Relaxed crystal structures

InGaO3 (C2/m), relaxed in r2SCAN+rVV10:
{"group": "C2/m", "cell": {"a": 12.915, "b": 3.221, "c": 6.004, "beta": 101.93}, "sites": [["Ga", "4i", 0.0906, 0, 0.7927], ["In", "4i", 0.3463, 0, 0.689], ["O", "4i", 0.1604, 0, 0.0893], ["O", "4i", 0.1708, 0, 0.5682], ["O", "4i", 0.4838, 0, 0.2516]]}

Ga2TeS2 (Cc), relaxed in r2SCAN+rVV10:
{"group": "Cc", "cell": {"a": 11.586, "b": 6.864, "c": 7.082, "beta": 120.01}, "sites": [["Ga", "4a", 0.125, 0.0811, 0.375], ["Ga", "4a", 0.4612, 0.0734, 0.3938], ["S", "4a", 0.0001, 0.0936, -0.0042], ["S", "4a", 0.3308, 0.0793, 0.0149], ["Te", "4a", 0.6839, 0.0979, 0.075]]}

GaAlO3 (C2/m), relaxed in r2SCAN+rVV10:
{"group": "C2/m", "cell": {"a": 11.964, "b": 2.948, "c": 5.715, "beta": 104.23}, "sites": [["Ga", "4i", 0.0919, 0, 0.7973], ["Al", "4i", 0.3398, 0, 0.6815], ["O", "4i", 0.166, 0, 0.1175], ["O", "4i", 0.1748, 0, 0.5604], ["O", "4i", 0.5012, 0, 0.2586]]}
